Relaxed structures from a DFT study of W((CH3)3CN)2(CH3NCH2)(N(CH3)2) adsorbed on W(110)

They can include metastable forms and reference structures, such as a clean host or a free molecule. Learned potentials proposed many of the starting structures, and made any amorphous part.

A slab (C12H29N4W101), relaxed in rev-vdW-DF2 with the first 50 atoms held:
146
Lattice="13.7347 0 0 -4.5782 12.9492 0 0 0 25" pbc="T T F"
W 0 0 6
W 2.747 0 6
W 5.494 0 6
W 8.241 0 6
W 10.988 0 6
W -0.916 2.59 6
W 1.831 2.59 6
W 4.578 2.59 6
W 7.325 2.59 6
W 10.072 2.59 6
W -1.831 5.18 6
W 0.916 5.18 6
W 3.663 5.18 6
W 6.41 5.18 6
W 9.156 5.18 6
W -2.747 7.769 6
W 0 7.769 6
W 2.747 7.769 6
W 5.494 7.769 6
W 8.241 7.769 6
W -3.663 10.359 6
W -0.916 10.359 6
W 1.831 10.359 6
W 4.578 10.359 6
W 7.325 10.359 6
W 0.916 1.295 8.243
W 3.663 1.295 8.243
W 6.41 1.295 8.243
W 9.157 1.295 8.243
W 11.903 1.295 8.243
W 0 3.885 8.243
W 2.747 3.885 8.243
W 5.494 3.885 8.243
W 8.241 3.885 8.243
W 10.988 3.885 8.243
W -0.916 6.475 8.243
W 1.831 6.475 8.243
W 4.578 6.475 8.243
W 7.325 6.475 8.243
W 10.072 6.475 8.243
W -1.831 9.064 8.243
W 0.916 9.064 8.243
W 3.663 9.064 8.243
W 6.409 9.064 8.243
W 9.157 9.064 8.243
W -2.747 11.654 8.243
W 0 11.654 8.243
W 2.747 11.654 8.243
W 5.494 11.654 8.243
W 8.241 11.654 8.243
W 5.511 0.021 10.463
W -0.903 2.583 10.482
W 1.831 2.583 10.484
W 4.576 2.606 10.479
W 7.332 2.6 10.488
W 10.082 2.585 10.491
W 0.924 5.182 10.476
W 3.657 5.189 10.484
W 6.402 5.186 10.492
W 9.141 5.167 10.484
W 11.905 5.169 10.478
W 10.968 7.74 10.455
W -0.021 7.783 10.489
W 2.712 7.795 10.511
W 5.481 7.777 10.487
W 8.224 7.763 10.486
W -3.653 10.342 10.493
W -0.923 10.358 10.511
W 1.811 10.383 10.5
W 4.572 10.356 10.486
W 7.325 10.366 10.483
W -4.541 12.926 10.512
W -1.804 12.943 10.492
W 3.678 12.948 10.481
W 6.423 12.943 10.484
W 6.441 1.343 12.579
W 11.913 1.292 12.642
W 3.659 1.354 12.618
W 0.004 3.881 12.648
W 10.996 3.855 12.642
W -0.877 6.439 12.615
W 10.05 6.452 12.633
W 9.065 9.072 12.613
W 2.796 11.657 12.635
W 0.921 1.301 12.659
W 9.179 1.304 12.653
W 2.74 3.913 12.652
W 5.499 3.915 12.655
W 8.25 3.893 12.662
W 1.841 6.473 12.657
W 4.576 6.478 12.654
W 7.318 6.476 12.663
W -1.948 8.991 12.714
W 3.653 9.055 12.664
W 6.373 9.064 12.661
W 0.057 11.724 12.733
W 5.511 11.655 12.651
W 8.236 11.664 12.671
W 0.872 9.079 12.99
W -2.705 11.642 12.966
C -2.074 7.246 14.357
H 10.757 6.623 14.668
H -1.209 6.706 14.834
W -0.973 10.328 14.786
N -2.272 8.598 14.859
N 0.331 12.057 14.93
H 3.435 0.63 15.003
N 0.664 9.117 14.963
H 2.192 11.036 15.017
N -2.617 11.572 14.962
H 0.85 1.133 15.085
H 8.376 12.276 15.097
H 2.296 12.839 15.125
H 5.131 1.2 15.227
H 9.418 8.171 15.302
H 1.351 6.523 15.378
H 3.241 8.306 15.423
C 1.711 11.943 15.42
C 4.414 0.387 15.452
C 10.319 8.611 15.779
H 8.653 10.675 15.832
C 8.83 11.747 15.964
C 1.149 0.742 16.08
H 10.095 9.628 16.08
C -3.419 12.149 16.082
C 1.226 8.544 16.212
C 0.97 7.031 16.282
C 2.746 8.755 16.302
H 2.11 1.191 16.353
H -0.102 6.807 16.379
H 3.027 9.813 16.36
H 1.754 11.887 16.526
H 4.285 0.357 16.553
H 10.557 8.009 16.677
H 0.391 1.104 16.791
H 8.273 12.085 16.853
H 1.486 6.601 17.154
H 3.139 8.252 17.199
H -0.573 9.032 17.347
C 0.516 9.211 17.405
H 0.701 10.295 17.43
C -2.83 11.693 17.432
H -1.768 11.975 17.497
H -2.906 10.607 17.582
H -3.357 12.18 18.266
H 0.865 8.79 18.361

A slab (C12H29N4W101), relaxed in rev-vdW-DF2 with the first 50 atoms held:
146
Lattice="13.7347 0 0 -4.5782 12.9492 0 0 0 25" pbc="T T F"
W 0 0 6
W 2.747 0 6
W 5.494 0 6
W 8.241 0 6
W 10.988 0 6
W -0.916 2.59 6
W 1.831 2.59 6
W 4.578 2.59 6
W 7.325 2.59 6
W 10.072 2.59 6
W -1.831 5.18 6
W 0.916 5.18 6
W 3.663 5.18 6
W 6.41 5.18 6
W 9.156 5.18 6
W -2.747 7.769 6
W 0 7.769 6
W 2.747 7.769 6
W 5.494 7.769 6
W 8.241 7.769 6
W -3.663 10.359 6
W -0.916 10.359 6
W 1.831 10.359 6
W 4.578 10.359 6
W 7.325 10.359 6
W 0.916 1.295 8.243
W 3.663 1.295 8.243
W 6.41 1.295 8.243
W 9.157 1.295 8.243
W 11.903 1.295 8.243
W 0 3.885 8.243
W 2.747 3.885 8.243
W 5.494 3.885 8.243
W 8.241 3.885 8.243
W 10.988 3.885 8.243
W -0.916 6.475 8.243
W 1.831 6.475 8.243
W 4.578 6.475 8.243
W 7.325 6.475 8.243
W 10.072 6.475 8.243
W -1.831 9.064 8.243
W 0.916 9.064 8.243
W 3.663 9.064 8.243
W 6.409 9.064 8.243
W 9.157 9.064 8.243
W -2.747 11.654 8.243
W 0 11.654 8.243
W 2.747 11.654 8.243
W 5.494 11.654 8.243
W 8.241 11.654 8.243
W 10.046 10.336 10.448
W 5.476 0.021 10.51
W -0.897 2.574 10.496
W 1.86 2.575 10.5
W 4.586 2.599 10.467
W 7.331 2.592 10.489
W 10.076 2.585 10.488
W -1.829 5.175 10.485
W 0.914 5.171 10.482
W 3.662 5.19 10.48
W 6.415 5.187 10.485
W 9.16 5.178 10.493
W 0.004 7.766 10.477
W 2.74 7.776 10.482
W 5.492 7.774 10.489
W 8.237 7.758 10.491
W 10.99 7.76 10.483
W -0.924 10.355 10.471
W 1.804 10.383 10.511
W 4.573 10.368 10.489
W 7.319 10.353 10.476
W -4.572 12.934 10.489
W -1.812 12.945 10.505
W 3.659 12.946 10.488
W 6.415 12.946 10.494
W 6.435 1.307 12.628
W -0.005 3.889 12.641
W 2.735 3.926 12.627
W 5.515 3.921 12.609
W 1.831 6.478 12.647
W 4.583 6.499 12.648
W -1.839 9.033 12.608
W 3.672 9.059 12.632
W 9.154 9.069 12.629
W -2.733 11.61 12.634
W 5.482 11.659 12.643
W 9.18 1.298 12.66
W 11.883 1.306 12.661
W 8.262 3.895 12.656
W 10.996 3.881 12.659
W -0.916 6.458 12.65
W 7.335 6.487 12.666
W 10.071 6.466 12.664
W 0.914 9.045 12.653
W 6.412 9.071 12.657
W 2.747 11.65 12.679
W 8.265 11.645 12.682
W 0.936 1.243 12.787
W 3.696 1.395 12.846
W -0.031 11.63 12.948
C 13.219 0.365 14.425
N 3.598 1.439 14.833
H 8.572 12.228 14.761
H 12.327 0.893 14.863
N 0.73 0.995 14.868
H 1.184 9.035 14.886
H 2.623 10.872 14.876
N -0.118 11.542 14.943
W -1.835 12.596 14.902
H 4.72 4.114 15.035
H 6.181 2.127 15.149
H -0.37 2.756 15.34
H -2.308 9.594 15.321
H 2.988 3.997 15.439
C 0.477 2.158 15.73
H 1.363 2.8 15.737
C 4.003 3.719 15.779
H -0.351 8.974 15.825
C 0.672 9.364 15.825
C 2.204 11.313 15.813
H 2.338 12.399 15.789
C 4.164 2.21 15.976
H 9.767 9.67 15.95
C 0.734 10.89 15.976
C 5.662 1.903 16.101
C -2.923 9.995 16.139
N -2.833 11.445 16.197
H 5.821 0.851 16.355
H 1.246 8.871 16.627
H 2.823 10.897 16.625
H 4.202 4.258 16.72
H 0.233 1.851 16.764
H 6.123 2.531 16.88
H -2.589 9.534 17.091
H 9.02 11.704 17.149
C 3.479 1.806 17.297
C -3.644 11.953 17.291
H 1.03 0.091 17.391
H 3.418 0.711 17.393
H 2.468 2.219 17.38
C 0.279 11.247 17.402
H -0.777 10.993 17.554
H 0.413 12.318 17.604
H 0.885 10.694 18.135
H 4.065 2.181 18.15
H -3.328 11.498 18.25

A slab (C12H29N4W101), relaxed in rev-vdW-DF2 with the first 50 atoms held:
146
Lattice="13.7347 0 0 -4.5782 12.9492 0 0 0 25" pbc="T T F"
W 0 0 6
W 2.747 0 6
W 5.494 0 6
W 8.241 0 6
W 10.988 0 6
W -0.916 2.59 6
W 1.831 2.59 6
W 4.578 2.59 6
W 7.325 2.59 6
W 10.072 2.59 6
W -1.831 5.18 6
W 0.916 5.18 6
W 3.663 5.18 6
W 6.41 5.18 6
W 9.156 5.18 6
W -2.747 7.769 6
W 0 7.769 6
W 2.747 7.769 6
W 5.494 7.769 6
W 8.241 7.769 6
W -3.663 10.359 6
W -0.916 10.359 6
W 1.831 10.359 6
W 4.578 10.359 6
W 7.325 10.359 6
W 0.916 1.295 8.243
W 3.663 1.295 8.243
W 6.41 1.295 8.243
W 9.157 1.295 8.243
W 11.903 1.295 8.243
W 0 3.885 8.243
W 2.747 3.885 8.243
W 5.494 3.885 8.243
W 8.241 3.885 8.243
W 10.988 3.885 8.243
W -0.916 6.475 8.243
W 1.831 6.475 8.243
W 4.578 6.475 8.243
W 7.325 6.475 8.243
W 10.072 6.475 8.243
W -1.831 9.064 8.243
W 0.916 9.064 8.243
W 3.663 9.064 8.243
W 6.409 9.064 8.243
W 9.157 9.064 8.243
W -2.747 11.654 8.243
W 0 11.654 8.243
W 2.747 11.654 8.243
W 5.494 11.654 8.243
W 8.241 11.654 8.243
W 5.464 0.009 10.5
W 8.214 0.02 10.506
W 10.976 0.006 10.481
W 13.728 -0.001 10.484
W -0.912 2.591 10.475
W 1.851 2.572 10.505
W 4.583 2.554 10.463
W 7.316 2.604 10.494
W 10.064 2.588 10.483
W -1.828 5.175 10.476
W 0.921 5.176 10.478
W 3.674 5.165 10.496
W 6.426 5.194 10.49
W 9.155 5.184 10.494
W -2.741 7.768 10.486
W 0.011 7.769 10.483
W 2.754 7.765 10.489
W 5.497 7.769 10.493
W 8.244 7.794 10.48
W -0.915 10.353 10.485
W 1.839 10.362 10.484
W 4.573 10.363 10.483
W 7.32 10.364 10.486
W 10.068 10.357 10.488
W -1.846 12.937 10.483
W 0.863 1.304 12.646
W 11.897 1.299 12.639
W 0.007 3.893 12.633
W 10.999 3.903 12.643
W 1.84 6.473 12.648
W 10.126 6.504 12.627
W -1.822 9.045 12.643
W 9.147 9.055 12.649
W -2.766 11.638 12.634
W 0.012 11.626 12.612
W 5.494 11.643 12.631
W 8.213 11.652 12.643
W 9.16 1.306 12.668
W 2.757 3.893 12.663
W 5.438 3.887 12.704
W 8.31 3.914 12.696
W -0.893 6.473 12.657
W 4.554 6.506 12.669
W 7.326 6.49 12.684
W 0.913 9.052 12.658
W 3.663 9.068 12.66
W 6.413 9.056 12.663
W 2.752 11.637 12.655
W 3.596 1.242 12.907
W 6.422 1.307 12.884
N 7.554 5.101 14.351
C 6.172 4.723 14.646
H -2.974 11.81 14.795
H 9.141 0.664 14.863
N 3.414 1.125 14.907
N 6.444 1.457 14.889
W 4.785 2.522 14.958
H 0.718 1.173 15.125
H 2.009 3.839 15.198
H 5.63 5.541 15.167
H 2.906 11.866 15.183
H 9.341 5.765 15.285
H -1.258 11.402 15.294
H 8.916 2.333 15.546
H 6.248 3.911 15.477
C 8.325 5.444 15.559
C -2.187 11.909 15.591
C 8.762 1.26 15.73
H 2.621 5.419 15.754
C 2.616 0.431 15.946
C 7.289 0.936 15.993
C 2.548 4.344 16.02
C 1.25 1.113 16.098
H 7.824 6.261 16.108
C 2.524 12.367 16.095
N 3.865 3.769 16.232
H 8.407 4.565 16.227
H 1.464 12.097 16.203
H -2.627 11.361 16.441
H 1.345 2.13 16.494
H 9.397 0.951 16.577
H 0.603 0.529 16.771
H 1.92 4.266 16.931
H 3.091 11.958 16.946
C 3.34 0.476 17.302
C 6.904 1.598 17.326
H 7.171 2.665 17.317
H 4.513 5.494 17.29
H -0.289 12.873 17.254
C 4.491 4.39 17.389
H 5.829 1.5 17.531
H 5.518 4.035 17.537
H 3.541 1.517 17.595
H 2.716 0.012 18.081
H 7.449 1.125 18.158
H 3.92 4.154 18.308

A slab (C12H29N4W101), relaxed in rev-vdW-DF2 with the first 50 atoms held:
146
Lattice="13.7347 0 0 -4.5782 12.9492 0 0 0 25" pbc="T T F"
W 0 0 6
W 2.747 0 6
W 5.494 0 6
W 8.241 0 6
W 10.988 0 6
W -0.916 2.59 6
W 1.831 2.59 6
W 4.578 2.59 6
W 7.325 2.59 6
W 10.072 2.59 6
W -1.831 5.18 6
W 0.916 5.18 6
W 3.663 5.18 6
W 6.41 5.18 6
W 9.156 5.18 6
W -2.747 7.769 6
W 0 7.769 6
W 2.747 7.769 6
W 5.494 7.769 6
W 8.241 7.769 6
W -3.663 10.359 6
W -0.916 10.359 6
W 1.831 10.359 6
W 4.578 10.359 6
W 7.325 10.359 6
W 0.916 1.295 8.243
W 3.663 1.295 8.243
W 6.41 1.295 8.243
W 9.157 1.295 8.243
W 11.903 1.295 8.243
W 0 3.885 8.243
W 2.747 3.885 8.243
W 5.494 3.885 8.243
W 8.241 3.885 8.243
W 10.988 3.885 8.243
W -0.916 6.475 8.243
W 1.831 6.475 8.243
W 4.578 6.475 8.243
W 7.325 6.475 8.243
W 10.072 6.475 8.243
W -1.831 9.064 8.243
W 0.916 9.064 8.243
W 3.663 9.064 8.243
W 6.409 9.064 8.243
W 9.157 9.064 8.243
W -2.747 11.654 8.243
W 0 11.654 8.243
W 2.747 11.654 8.243
W 5.494 11.654 8.243
W 8.241 11.654 8.243
W 2.734 0.01 10.526
W 5.484 0.019 10.498
W 8.236 0.002 10.479
W -0.902 2.567 10.494
W 1.834 2.597 10.518
W 4.572 2.628 10.47
W 7.324 2.59 10.486
W 10.076 2.593 10.479
W -1.814 5.161 10.498
W 0.918 5.169 10.512
W 3.667 5.2 10.465
W 6.417 5.182 10.486
W 9.159 5.178 10.487
W -2.74 7.762 10.483
W 0 7.768 10.471
W 2.745 7.777 10.477
W 5.501 7.778 10.49
W 8.243 7.764 10.491
W 10.06 10.348 10.474
W -0.922 10.372 10.49
W 1.822 10.371 10.48
W 4.573 10.363 10.49
W 7.319 10.351 10.485
W 6.401 12.945 10.484
W 9.158 12.927 10.473
W 6.427 1.302 12.641
W 9.148 1.293 12.648
W 11.849 1.302 12.628
W 5.498 3.892 12.633
W 11.005 3.889 12.647
W 1.864 6.539 12.617
W 4.6 6.486 12.62
W -1.841 9.031 12.617
W 9.156 9.047 12.64
W 0.904 9.082 12.629
W 3.666 9.084 12.645
W 5.466 11.645 12.645
W 8.235 11.629 12.624
W 2.743 3.895 12.73
W 8.252 3.89 12.652
W -0.926 6.49 12.665
W 7.332 6.479 12.666
W 10.06 6.463 12.653
W 6.402 9.055 12.661
W 0.012 11.6 12.719
W -2.72 11.65 12.719
W 2.727 11.663 12.657
W 0.835 1.209 12.793
W 3.678 1.343 12.767
W 0.015 3.917 12.806
N -1.299 11.839 14.413
N 1.153 4.205 14.589
C 3.639 0.273 14.739
H -0.316 6.736 14.724
N 0.701 1.22 14.78
H 7.948 11.98 14.787
W 2.219 2.491 14.88
H 2.151 6.834 14.936
H 11.642 1.198 14.994
H 4.835 4.375 15.004
H 4.582 0.3 15.315
H -1.492 9.907 15.265
H -1.265 5.291 15.353
H 9.614 11.524 15.372
H 2.865 0.637 15.519
C -0.412 5.958 15.533
C -1.267 10.94 15.576
C 8.709 12.101 15.602
C 0.901 5.191 15.714
C -0.148 0.635 15.848
H 5.8 3.063 15.776
C 2.062 6.176 15.831
C 12.259 1.402 15.898
C 4.927 3.734 15.901
H 12.409 2.488 15.953
H 3.02 5.655 15.956
N 3.704 2.975 16.126
H -0.27 10.955 16.052
H -2.02 11.253 16.323
H -0.627 6.57 16.425
H 8.216 11.652 16.48
H 1.908 6.862 16.68
H 11.647 1.071 16.753
H 5.138 4.407 16.756
H -0.077 3.731 17.014
C 0.766 4.435 17.047
H 1.458 0.128 17.244
C 0.54 0.734 17.22
H 1.691 3.896 17.293
C 3.798 2.324 17.431
H 4.695 1.676 17.48
H 0.787 1.774 17.47
H 2.922 1.703 17.647
H 0.573 5.15 17.861
H 13.603 0.356 18.005
H 3.888 3.077 18.237
